Relaxed structures from a DFT study of these cases:
- MoCl5 adsorbed on a full inhibitor layer of butylamine (bound by BuNH2 → C4H10N* + ½ H2; 6.1 per nm²) on bare W(110)
- the reaction [C4H10N]* + MoCl5 → Cl* + [C4H10N]MoCl4 at a full inhibitor layer of butylamine (bound by BuNH2 → C4H10N* + ½ H2; 6.1 per nm²) on bare W(110)
- the reaction MoCl5 → MoCl4* + Cl* at a full inhibitor layer of butylamine (bound by BuNH2 → C4H10N* + ½ H2; 6.1 per nm²) on bare W(110)
- MoCl5 adsorbed on a full inhibitor layer of butylamine (bound by BuNH2 → C4H10N* + ½ H2; 6.1 per nm²), less one molecule per cell, on bare W(110)
- the reaction [C4H10N]* + MoCl5 → Cl* + [C4H10N]MoCl4* at a full inhibitor layer of butylamine (bound by BuNH2 → C4H10N* + ½ H2; 6.1 per nm²), less one molecule per cell, on bare W(110)
- the reaction MoCl5 → MoCl5* (between the inhibitors) at a full inhibitor layer of butylamine (bound by BuNH2 → C4H10N* + ½ H2; 6.1 per nm²), less one molecule per cell, on bare W(110)
- the reaction MoCl5 → MoCl4* + Cl* at a full inhibitor layer of butylamine (bound by BuNH2 → C4H10N* + ½ H2; 6.1 per nm²), less one molecule per cell, on bare W(110)

They can include metastable forms and reference structures, such as a clean host or a free molecule. Learned potentials proposed many of the starting structures, and made any amorphous part.

A slab (C36Cl5H90MoN9W84, net moment 1.7 μB), relaxed in r2SCAN+rVV10 with the first 42 atoms held:
225
Lattice="12.9382 0 0 -5.9863 11.47 0 0 0 32.5" pbc="T T F"
W 3.862 0.273 6
W 11.586 0.819 6
W 6.373 1.365 6
W 1.159 1.912 6
W 8.883 2.458 6
W 3.669 3.004 6
W -1.545 3.55 6
W 6.179 4.096 6
W 0.965 4.643 6
W 8.69 5.189 6
W 3.476 5.735 6
W -1.738 6.281 6
W 5.986 6.827 6
W 0.772 7.374 6
W 8.497 7.92 6
W 3.283 8.466 6
W -1.931 9.012 6
W 5.793 9.558 6
W 0.579 10.104 6
W -4.635 10.651 6
W 3.09 11.197 6
W 0 0 8.235
W 7.724 0.546 8.235
W 2.51 1.092 8.235
W 10.235 1.639 8.235
W 5.021 2.185 8.235
W -0.193 2.731 8.235
W 7.531 3.277 8.235
W 2.317 3.823 8.235
W 10.042 4.37 8.235
W 4.828 4.916 8.235
W -0.386 5.462 8.235
W 7.338 6.008 8.235
W 2.124 6.554 8.235
W -3.09 7.101 8.235
W 4.635 7.647 8.235
W -0.579 8.193 8.235
W 7.145 8.739 8.235
W 1.931 9.285 8.235
W -3.283 9.832 8.235
W 4.441 10.378 8.235
W -0.772 10.924 8.235
W 0.767 7.369 10.441
W 3.862 0.272 10.486
W 11.588 0.818 10.471
W 6.369 1.372 10.479
W 1.168 1.921 10.468
W 8.88 2.459 10.484
W 3.673 3.014 10.488
W -1.558 3.536 10.46
W 6.176 4.1 10.489
W 0.969 4.642 10.474
W 8.683 5.185 10.482
W 3.485 5.739 10.487
W -1.748 6.273 10.475
W 5.993 6.838 10.499
W 8.495 7.914 10.489
W 3.289 8.466 10.47
W -1.94 9.008 10.479
W 5.8 9.542 10.454
W 0.568 10.099 10.462
W -4.634 10.649 10.477
W 3.099 11.21 10.454
W -0.38 5.446 12.536
W 1.907 9.265 12.523
W 0.055 0.051 12.559
W 7.668 0.536 12.645
W 2.561 1.064 12.68
W 10.276 1.582 12.671
W 5.01 2.251 12.676
W -0.181 2.693 12.688
W 7.557 3.196 12.671
W 2.288 3.919 12.676
W 10.049 4.319 12.679
W 4.856 4.874 12.69
W 7.342 6.069 12.677
W 2.126 6.548 12.688
W -3.08 7.01 12.666
W 4.604 7.763 12.669
W -0.584 8.177 12.679
W 7.144 8.745 12.721
W -3.289 9.883 12.675
W 4.405 10.392 12.666
W -0.766 10.836 12.665
N 10.177 0.204 14.396
N 3.805 1.634 14.415
N 0.985 3.293 14.37
N 8.917 3.555 14.388
N 6.14 5.448 14.402
N 3.317 7.173 14.353
N -1.721 7.45 14.379
N -4.502 9.258 14.403
N 0.598 11.292 14.381
H 9.149 2.624 14.739
H -1.48 6.525 14.731
H 0.816 10.359 14.732
H 4.085 0.736 14.808
H 1.324 2.432 14.795
H 6.419 4.548 14.793
H 3.633 6.312 14.796
H -4.206 8.372 14.81
H 3.279 11.458 14.795
H -0.017 5.011 15.044
H 2.369 8.934 14.997
H 11.962 0.893 15.23
H 3.257 3.508 15.208
H 5.615 7.324 15.207
H -5.201 11.089 15.151
H 6.132 1.657 15.292
H 8.567 5.414 15.294
H -2.156 9.286 15.309
C 2.911 8.077 15.439
C 11.148 0.216 15.512
C 0.531 4.152 15.474
C 6.066 6.386 15.548
C -4.649 10.214 15.518
C 6.592 0.707 15.566
C 3.721 2.579 15.556
C 8.987 4.444 15.571
C -1.68 8.337 15.563
H 5.584 10.684 15.616
H 7.63 0.957 15.836
H 10.041 4.635 15.822
H -0.633 8.58 15.799
H -3.661 10.603 15.806
H 4.735 2.87 15.864
H 7.083 6.658 15.861
H 3.796 8.511 15.923
H -1.293 3.138 15.959
H 1.393 4.587 15.992
H 1.099 7.076 15.953
H 1.975 1.734 16.517
C -0.353 3.399 16.462
H 4.309 5.53 16.473
C 2.035 7.36 16.451
H 6.599 9.319 16.524
H -1.093 11.271 16.54
H 7.252 3.628 16.56
H -3.343 7.397 16.56
H 9.964 1.559 16.684
H 0.131 2.446 16.708
H 2.524 6.419 16.732
C 5.933 0.065 16.771
C 10.54 0.64 16.833
C 2.996 2.034 16.779
C 8.298 3.864 16.795
C 5.327 5.827 16.753
C -2.309 7.693 16.783
C 7.622 9.637 16.757
H 2.769 10.882 16.95
H -1.781 6.756 16.993
H 0.445 10.58 16.967
H 3.483 1.115 17.12
H 8.755 2.902 17.05
H 5.809 4.902 17.085
H 8.148 8.73 17.072
H 11.346 0.913 17.516
H -1.153 5.083 17.529
H 1.242 9.077 17.465
H 4.231 10.102 17.506
C 3.692 11.057 17.517
H 0.195 0.095 17.574
H 2.459 3.95 17.606
H 4.78 7.726 17.61
C 1.745 8.14 17.721
C -0.617 4.157 17.758
H 7.866 5.722 17.787
H -2.803 9.509 17.814
H 5.46 1.851 17.874
C 2.974 3.038 17.928
C 5.289 6.806 17.921
C -5.311 10.639 17.906
C 6.017 0.922 18.026
C 8.387 4.785 18.005
C -2.254 8.584 18.015
H -4.277 10.919 18.136
H 7.058 1.223 18.172
H 3.999 3.352 18.154
H 0.334 4.467 18.201
H 9.433 5.06 18.169
H 0.01 6.929 18.183
H 6.313 7.11 18.169
H 2.679 8.424 18.216
H -1.218 8.889 18.191
H 10.564 3.044 18.389
C 0.887 7.343 18.683
C -1.41 3.364 18.786
H 3.579 5.942 18.944
H 8.918 0.967 19.011
H 1.305 2.148 18.987
H 5.92 9.821 18.976
C 3.364 11.436 18.954
H -0.869 2.468 19.1
H 6.79 3.824 19.121
H 1.446 6.504 19.102
H -3.833 7.576 19.112
C 2.32 2.498 19.191
C 4.611 6.232 19.154
C 6.953 10.118 19.168
H -1.511 11.353 19.152
C 5.515 0.201 19.269
C 7.822 4.153 19.268
C -2.799 7.902 19.261
H 2.663 10.739 19.416
H 5.128 5.341 19.515
H -2.204 7.021 19.517
H 0.531 7.958 19.509
H 0.118 10.775 19.479
H 2.884 1.654 19.594
H 8.406 3.278 19.562
H 7.478 9.244 19.557
H 4.27 11.445 19.565
H -1.593 3.961 19.68
H 2.262 3.262 19.97
H 4.58 6.947 19.975
H 6.946 10.873 19.956
H 7.833 4.852 20.106
H -2.767 8.563 20.127
H 5.569 0.838 20.153
Cl 2.739 8.581 21.321
Cl -0.247 5.656 21.392
Cl 2.886 5.438 22.113
Cl -0.392 8.828 22.069
Mo 1.251 7.134 22.294
Cl 1.258 7.179 24.511

A slab (C36Cl5H90MoN9W84), relaxed in r2SCAN+rVV10 with the first 42 atoms held:
225
Lattice="12.9382 0 0 -5.9863 11.47 0 0 0 32.5" pbc="T T F"
W 3.862 0.273 6
W 11.586 0.819 6
W 6.373 1.365 6
W 1.159 1.912 6
W 8.883 2.458 6
W 3.669 3.004 6
W -1.545 3.55 6
W 6.179 4.096 6
W 0.965 4.643 6
W 8.69 5.189 6
W 3.476 5.735 6
W -1.738 6.281 6
W 5.986 6.827 6
W 0.772 7.374 6
W 8.497 7.92 6
W 3.283 8.466 6
W -1.931 9.012 6
W 5.793 9.558 6
W 0.579 10.104 6
W -4.635 10.651 6
W 3.09 11.197 6
W 0 0 8.235
W 7.724 0.546 8.235
W 2.51 1.092 8.235
W 10.235 1.639 8.235
W 5.021 2.185 8.235
W -0.193 2.731 8.235
W 7.531 3.277 8.235
W 2.317 3.823 8.235
W 10.042 4.37 8.235
W 4.828 4.916 8.235
W -0.386 5.462 8.235
W 7.338 6.008 8.235
W 2.124 6.554 8.235
W -3.09 7.101 8.235
W 4.635 7.647 8.235
W -0.579 8.193 8.235
W 7.145 8.739 8.235
W 1.931 9.285 8.235
W -3.283 9.832 8.235
W 4.441 10.378 8.235
W -0.772 10.924 8.235
W 6.372 1.361 10.427
W 5.791 9.551 10.442
W 3.108 11.219 10.445
W 3.85 0.253 10.526
W 11.585 0.816 10.481
W 1.161 1.918 10.472
W 8.904 2.477 10.468
W 3.661 3.001 10.472
W -1.551 3.544 10.485
W 6.171 4.109 10.47
W 0.965 4.627 10.478
W 8.682 5.203 10.478
W 3.459 5.727 10.467
W -1.729 6.277 10.469
W 5.97 6.831 10.473
W 0.76 7.34 10.453
W 8.501 7.913 10.478
W 3.274 8.47 10.47
W -1.929 9.009 10.504
W 0.559 10.084 10.469
W -4.627 10.638 10.496
W 7.47 3.196 12.512
W 1.93 9.236 12.519
W 0.082 0.087 12.559
W 7.725 0.579 12.565
W 4.812 4.817 12.649
W -3.164 7.126 12.594
W 7.071 8.686 12.649
W 2.581 1.078 12.685
W 5.022 2.176 12.671
W -0.176 2.718 12.705
W 2.27 3.861 12.695
W 10.017 4.358 12.693
W -0.427 5.5 12.668
W 2.145 6.529 12.694
W 4.554 7.624 12.665
W -0.561 8.104 12.74
W 4.372 10.389 12.699
W -0.608 10.919 12.683
W 10.248 1.682 12.785
W 7.213 5.989 12.851
W -3.321 9.812 12.984
Cl 6.164 10.138 14.303
N 0.942 11.21 14.328
N 9.901 0.194 14.378
N 3.973 1.57 14.427
N 1.052 3.095 14.444
N 9.797 3.102 14.406
N 6.047 4.963 14.443
N -0.66 6.689 14.445
N 3.387 7.035 14.411
H 6.377 4.003 14.612
Cl 8.951 5.793 14.568
Cl -1.328 9.566 14.558
H 1.152 10.239 14.595
H 2.956 11.463 14.631
H 1.326 2.147 14.695
H 8.842 2.845 14.674
H 4.219 0.669 14.825
H 3.643 6.13 14.79
Mo 8.603 8.143 14.752
H -1.588 6.704 14.863
N -3.999 10.218 15.117
H -4.85 10.77 15.064
H 3.698 3.499 15.188
H 1.226 6.497 15.262
H 2.551 8.724 15.363
H 11.618 0.768 15.458
H 6.241 1.319 15.488
C 0.295 6.993 15.53
H 0.518 8.066 15.532
C 6.943 0.501 15.597
C 3.706 2.473 15.569
H -2.066 4.535 15.555
H 0.052 4.527 15.601
C 3.333 7.977 15.557
H 4.277 8.521 15.613
C 10.576 0.501 15.656
H 7.921 0.983 15.739
C 10.48 3.521 15.659
C 0.872 3.826 15.723
H 5.475 6.547 15.663
H 11.34 2.881 15.809
C 5.648 5.481 15.769
H 2.709 2.271 15.936
H 1.77 4.423 15.936
H 10.104 1.399 16.024
H 4.702 4.996 16.041
H 2.943 0.291 16.18
C -3.333 10.721 16.341
Cl 6.761 8.337 16.46
H -2.43 10.148 16.526
H 5.602 2.763 16.601
H 8.718 4.184 16.64
H 5.042 10.058 16.605
H 7.554 5.798 16.718
H 1.215 10.159 16.727
C 4.615 2.334 16.783
H -0.346 2.4 16.832
C 9.517 3.477 16.837
Cl -3.1 7.657 16.825
C 4.489 10.974 16.796
C 0.689 11.117 16.831
H 1.343 2.085 16.931
H 9.028 2.496 16.884
C 0.617 2.904 16.926
C 6.615 5.288 16.934
H -1.127 6.115 16.916
C -0.151 6.603 16.947
C 3.112 7.274 16.897
H 3.44 10.699 16.942
H -0.372 10.859 16.908
H 4.761 1.272 17
H 3.794 6.429 16.967
H 2.119 6.846 16.956
H 6.834 4.225 17.075
H 0.545 5.868 17.346
H -0.825 8.566 17.515
C -4.158 10.65 17.62
H -4.946 11.412 17.612
H -4.655 9.686 17.681
H 12.077 0.437 17.846
H 3.81 4.039 17.826
C -0.202 7.77 17.928
C 11.036 0.171 18.05
C 3.988 2.975 18.014
H 5.509 6.78 17.988
H 0.801 8.188 18.034
C 7.143 0.336 18.11
H 8.229 0.46 18.071
H 6.736 1.349 18.147
C 3.35 8.157 18.111
H 4.379 8.518 18.09
H 2.719 9.05 18.054
H 10.515 1.12 18.211
H 3.005 2.527 18.163
C 10.112 3.788 18.206
C 6.061 5.879 18.238
H 11.093 3.321 18.297
C 0.679 3.601 18.285
H 10.266 4.868 18.294
H 1.601 4.187 18.356
H -0.135 4.32 18.37
H 5.35 5.189 18.695
H 7.829 6.98 18.792
H -2.445 10.102 18.77
C -3.271 10.82 18.848
H 3.171 0.348 18.863
H 5.812 3.176 19.193
H 8.178 3.539 19.164
C 7.13 6.276 19.248
H -1.783 7.051 19.216
H 5.598 9.906 19.231
C 4.794 2.792 19.292
C 9.224 3.283 19.34
C -0.738 7.36 19.292
C 4.999 10.815 19.325
H 1.401 1.884 19.411
H -0.346 2.08 19.45
H 9.275 2.195 19.426
C 3.083 7.431 19.423
H 1.228 10.061 19.404
H -0.309 10.918 19.442
C 0.773 11.055 19.377
C 0.601 2.626 19.452
H 3.728 6.555 19.523
H 2.048 7.087 19.485
H 4.864 1.736 19.561
H 7.7 5.423 19.614
H 3.975 10.524 19.574
H -0.17 6.522 19.709
H -0.684 8.184 20.008
H 4.324 3.316 20.128
H 6.673 6.761 20.115
C -4.028 10.564 20.144
H -4.412 9.541 20.159
H -4.884 11.236 20.246
H 5.395 11.386 20.169
H 7.085 0.125 20.269
H 9.517 3.707 20.302
H 3.271 8.08 20.281
H 0.68 3.148 20.407
H -3.389 10.699 21.02

A slab (C32ClH80N8W84), relaxed in r2SCAN+rVV10 with the first 42 atoms held:
205
Lattice="12.9382 0 0 -5.9863 11.47 0 0 0 32.5" pbc="T T F"
W 3.862 0.273 6
W 11.586 0.819 6
W 6.373 1.365 6
W 1.159 1.912 6
W 8.883 2.458 6
W 3.669 3.004 6
W -1.545 3.55 6
W 6.179 4.096 6
W 0.965 4.643 6
W 8.69 5.189 6
W 3.476 5.735 6
W -1.738 6.281 6
W 5.986 6.827 6
W 0.772 7.374 6
W 8.497 7.92 6
W 3.283 8.466 6
W -1.931 9.012 6
W 5.793 9.558 6
W 0.579 10.104 6
W -4.635 10.651 6
W 3.09 11.197 6
W 0 0 8.235
W 7.724 0.546 8.235
W 2.51 1.092 8.235
W 10.235 1.639 8.235
W 5.021 2.185 8.235
W -0.193 2.731 8.235
W 7.531 3.277 8.235
W 2.317 3.823 8.235
W 10.042 4.37 8.235
W 4.828 4.916 8.235
W -0.386 5.462 8.235
W 7.338 6.008 8.235
W 2.124 6.554 8.235
W -3.09 7.101 8.235
W 4.635 7.647 8.235
W -0.579 8.193 8.235
W 7.145 8.739 8.235
W 1.931 9.285 8.235
W -3.283 9.832 8.235
W 4.441 10.378 8.235
W -0.772 10.924 8.235
W 3.852 0.271 10.507
W 11.596 0.819 10.473
W 6.362 1.342 10.467
W 1.158 1.925 10.481
W 8.885 2.454 10.474
W 3.672 3.005 10.483
W -1.556 3.535 10.482
W 6.171 4.094 10.484
W 0.967 4.638 10.478
W 8.688 5.185 10.462
W 3.47 5.736 10.488
W -1.744 6.269 10.461
W 5.981 6.825 10.483
W 0.759 7.358 10.457
W 8.491 7.917 10.469
W 3.285 8.465 10.472
W -1.941 9.027 10.48
W 5.798 9.545 10.461
W 0.572 10.104 10.46
W -4.633 10.664 10.468
W 3.122 11.217 10.468
W 1.927 9.263 12.532
W 0.078 0.025 12.588
W 7.686 0.514 12.624
W 7.531 3.162 12.577
W 10.002 4.358 12.64
W -3.187 7.058 12.58
W -0.572 8.164 12.632
W 7.104 8.737 12.614
W 2.566 1.08 12.661
W 5.023 2.204 12.699
W -0.179 2.742 12.697
W 2.286 3.908 12.677
W 4.852 4.849 12.667
W -0.449 5.506 12.653
W 7.31 6.038 12.686
W 2.16 6.55 12.711
W 4.6 7.716 12.698
W -3.297 9.789 12.687
W 4.436 10.38 12.681
W 10.294 1.62 12.785
W -0.73 10.828 12.762
N 9.466 3.11 14.297
N -0.934 6.861 14.328
N 10.45 0.142 14.433
N 3.893 1.617 14.437
N 1.028 3.208 14.408
N 6.223 5.308 14.39
N 3.347 7.108 14.43
N 0.821 11.113 14.363
H 8.541 2.673 14.503
H -1.906 6.632 14.576
H 1.003 10.135 14.612
H 1.347 2.304 14.749
H 6.501 4.382 14.72
H 3.655 6.234 14.85
H 4.096 0.712 14.857
Cl -2.164 9.979 14.892
H 9.584 0.046 14.956
H 6.511 11.446 14.951
H 3.366 3.507 15.154
H 5.637 7.105 15.264
H 2.138 8.573 15.344
C 11.539 0.299 15.408
H 0.016 4.778 15.355
H 6.489 1.369 15.486
C 3.103 8.077 15.522
H 3.861 8.864 15.492
C 6.962 0.397 15.618
C 3.627 2.527 15.565
H -1.925 3.714 15.558
C 9.922 3.72 15.567
C 0.809 4.064 15.589
H 9.612 4.775 15.597
C 6.056 6.146 15.582
C -0.289 7.274 15.594
H -0.072 8.347 15.567
H 11.671 1.357 15.66
H 0.667 6.755 15.69
H 8.06 6.894 15.679
H 8.03 0.605 15.789
H 1.712 4.656 15.792
H 2.762 2.147 16.12
H 5.615 3.171 16.105
H 5.337 5.662 16.255
C 7.328 6.435 16.358
H 5.309 9.895 16.415
C 4.736 2.722 16.584
H -2.137 7.517 16.646
H 8.284 2.969 16.742
H 7.772 5.501 16.726
C 5.319 10.96 16.672
H 9.731 1.971 16.811
H -0.562 2.892 16.785
C 9.382 3.011 16.8
C 0.461 3.273 16.849
C -1.179 7.006 16.799
H 0.74 10.082 16.781
H 1.096 2.381 16.909
H -1.404 5.934 16.865
H 2.344 6.639 16.945
C 3.108 7.425 16.9
C 0.458 11.139 16.851
H -0.636 11.152 16.879
H 5.048 1.758 16.991
H 4.069 6.926 17.048
H 6.534 8.266 17.121
H 4.313 11.197 17.052
H 3.861 4.541 17.331
H -5.614 10.867 17.444
C 7.029 7.374 17.52
H -3.976 8.329 17.648
C 4.267 3.606 17.734
C 6.341 11.228 17.768
H 12.428 0.839 17.905
C 2.911 8.409 18.045
H -0.368 8.575 18.002
H 1.93 8.883 17.963
H 3.648 9.211 17.959
H 8.106 0.073 18.149
C 7.026 0.264 18.129
H 6.921 1.354 18.095
C 9.795 3.707 18.091
H 10.882 3.829 18.099
C 0.63 4.074 18.134
H 1.619 4.543 18.137
H 9.382 4.722 18.101
C -0.52 7.495 18.083
H 3.433 3.112 18.246
H 6.234 4.369 18.247
H -0.09 4.896 18.151
H 6.306 6.9 18.198
H 0.477 7.052 18.152
C 8.271 7.781 18.293
C 5.369 3.913 18.739
H 8.796 6.902 18.672
H 5.857 9.508 19.009
H 8.031 8.419 19.146
C 5.955 10.592 19.097
H 5.713 3.001 19.233
C 9.36 2.958 19.342
H 9.772 1.945 19.353
H 1.197 2.414 19.41
H -0.528 2.768 19.432
H 8.272 2.87 19.391
C 0.464 3.225 19.387
H -1.547 6.134 19.435
C -1.292 7.195 19.361
C 3.047 7.741 19.407
H -2.221 7.762 19.405
H 4.993 10.98 19.446
C 0.395 11.201 19.399
H -0.681 11.395 19.402
H 5.026 4.601 19.515
H 2.323 6.93 19.525
H 4.044 7.31 19.528
H 0.533 10.121 19.492
H 6.697 10.799 19.871
H 9.695 3.465 20.249
H -0.701 7.456 20.242
H 2.889 8.451 20.221
H 6.808 0.197 20.29
H 0.595 3.82 20.293

A slab (C32Cl5H80MoN8W84, net moment 1.8 μB), relaxed in r2SCAN+rVV10 with the first 42 atoms held:
210
Lattice="12.9382 0 0 -5.9863 11.47 0 0 0 30" pbc="T T F"
W 3.862 0.273 6
W 11.586 0.819 6
W 6.373 1.365 6
W 1.159 1.912 6
W 8.883 2.458 6
W 3.669 3.004 6
W -1.545 3.55 6
W 6.179 4.096 6
W 0.965 4.643 6
W 8.69 5.189 6
W 3.476 5.735 6
W -1.738 6.281 6
W 5.986 6.827 6
W 0.772 7.374 6
W 8.497 7.92 6
W 3.283 8.466 6
W -1.931 9.012 6
W 5.793 9.558 6
W 0.579 10.104 6
W -4.635 10.651 6
W 3.09 11.197 6
W 0 0 8.235
W 7.724 0.546 8.235
W 2.51 1.092 8.235
W 10.235 1.639 8.235
W 5.021 2.185 8.235
W -0.193 2.731 8.235
W 7.531 3.277 8.235
W 2.317 3.823 8.235
W 10.042 4.37 8.235
W 4.828 4.916 8.235
W -0.386 5.462 8.235
W 7.338 6.008 8.235
W 2.124 6.554 8.235
W -3.09 7.101 8.235
W 4.635 7.647 8.235
W -0.579 8.193 8.235
W 7.145 8.739 8.235
W 1.931 9.285 8.235
W -3.283 9.832 8.235
W 4.441 10.378 8.235
W -0.772 10.924 8.235
W 0.769 7.369 10.448
W 3.856 0.259 10.46
W 11.587 0.821 10.476
W 6.372 1.371 10.474
W 1.167 1.923 10.462
W 8.886 2.461 10.488
W 3.684 3.027 10.464
W -1.549 3.538 10.463
W 6.184 4.111 10.482
W 0.973 4.637 10.478
W 8.69 5.189 10.48
W 3.482 5.739 10.496
W -1.742 6.273 10.483
W 5.989 6.837 10.501
W 8.495 7.913 10.49
W 3.284 8.467 10.477
W -1.939 9.006 10.491
W 5.789 9.538 10.456
W 0.568 10.103 10.467
W -4.645 10.633 10.47
W 3.097 11.208 10.462
W -0.359 5.437 12.549
W 1.884 9.279 12.542
W 0.029 0.03 12.564
W 2.543 1.059 12.557
W 5.033 2.233 12.591
W 7.637 0.562 12.665
W 10.28 1.6 12.672
W -0.149 2.693 12.715
W 7.592 3.238 12.666
W 2.347 3.857 12.706
W 10.068 4.324 12.684
W 4.864 4.869 12.701
W 7.34 6.07 12.68
W 2.117 6.524 12.685
W -3.07 7.016 12.675
W 4.573 7.77 12.684
W -0.587 8.198 12.684
W 7.118 8.734 12.713
W -3.32 9.888 12.688
W 4.401 10.409 12.679
W -0.81 10.885 12.695
N 6.387 0.064 14.39
N 10.103 0.245 14.39
N 1.116 3.199 14.394
N 8.906 3.62 14.407
N 6.125 5.428 14.397
N 3.217 7.234 14.367
N -1.737 7.507 14.395
N -4.563 9.264 14.388
H 9.165 0.02 14.719
H 5.368 1.87 14.818
H 1.453 2.335 14.816
H 9.133 2.701 14.785
H 6.419 4.535 14.79
H -1.472 6.599 14.776
H -4.253 8.392 14.814
H 3.53 6.404 14.866
H 2.156 8.991 14.877
H 0.659 10.708 14.927
H 0.298 4.992 15.103
H -5.406 11.053 15.088
H 8.648 5.541 15.209
H 5.534 7.283 15.191
H 11.842 0.905 15.349
H -2.228 9.365 15.252
C 5.972 1.099 15.351
C 2.742 8.189 15.383
C 0.782 4.091 15.518
C 9.013 4.565 15.546
C 5.972 6.344 15.547
C -4.834 10.204 15.49
C 10.958 0.312 15.596
C -1.74 8.435 15.552
H 6.845 1.644 15.739
H 10.076 4.71 15.794
H -0.705 8.711 15.799
H 3.594 8.708 15.845
H 5.3 10.77 15.846
H 3.878 3.001 15.921
H 6.964 6.617 15.925
H -3.892 10.637 15.857
H 1.705 4.439 16.002
H 0.945 7.181 15.975
H -1.081 3.195 16.06
H -1.686 11.465 16.086
H 4.164 5.45 16.326
H 6.371 9.231 16.305
C 1.877 7.521 16.445
C 5.154 0.547 16.499
H 9.901 1.915 16.541
C -0.122 3.428 16.543
H -3.408 7.5 16.531
H 2.325 11.411 16.49
H 2.696 1.881 16.616
H 7.237 3.904 16.577
C 5.152 5.763 16.689
C 7.356 9.569 16.65
C 10.234 0.904 16.791
H 0.32 2.47 16.849
C 3.57 2.502 16.845
C 8.288 4.113 16.802
H 2.389 6.616 16.788
C -2.393 7.835 16.781
H 7.883 8.665 16.977
H 8.703 3.164 17.148
H 5.613 4.839 17.054
H -1.852 6.922 17.063
H -0.219 11.293 17.051
C 9.071 0.048 17.279
H 1.045 9.301 17.335
C 4.667 1.636 17.447
H -0.67 5.29 17.445
H 12.882 0.035 17.46
H 4.533 7.657 17.495
H 3.469 10.51 17.457
H 10.95 1.022 17.609
H 3.244 3.267 17.554
H 7.908 6.06 17.639
C 1.585 8.4 17.656
H -2.971 9.7 17.688
H 5.516 2.259 17.757
C -0.331 4.299 17.774
C 7.237 10.53 17.825
C 8.403 5.129 17.932
C 5.003 6.734 17.853
C -2.427 8.793 17.965
H 9.457 5.387 18.073
H 2.533 8.752 18.076
H 5.998 7.03 18.204
H -1.411 9.127 18.196
H -4.708 10.717 18.241
H 10.645 3.533 18.302
H 0.63 4.454 18.277
H 4.3 1.163 18.36
H 7.903 1.526 18.372
H -0.135 7.281 18.367
C 8.402 0.57 18.543
H 5.302 9.869 18.565
H 3.234 5.773 18.67
C 0.802 7.685 18.749
C -1.324 3.721 18.77
C 6.317 10.045 18.933
H 1.66 11.345 18.916
C 4.205 6.145 19.004
H -4.079 7.849 19.01
H 6.774 4.327 19.118
H -0.956 2.78 19.18
C 7.818 4.622 19.239
H 1.372 6.853 19.167
C -3.053 8.173 19.206
H 9.136 0.718 19.339
Cl 1.52 1.712 19.419
H 6.678 9.109 19.364
H 4.721 5.299 19.461
H -2.489 7.293 19.53
H 8.364 3.747 19.601
H -1.479 4.401 19.611
H 0.561 8.364 19.568
H 6.263 10.777 19.741
H 4.022 6.877 19.792
H 7.858 5.384 20.019
H -3.072 8.885 20.029
Cl 5.095 2.909 20.819
Cl -2.141 11.381 20.774
Mo 2.988 2.118 21.123
Cl 2.147 4.329 21.197
Cl 2.339 1.642 23.204
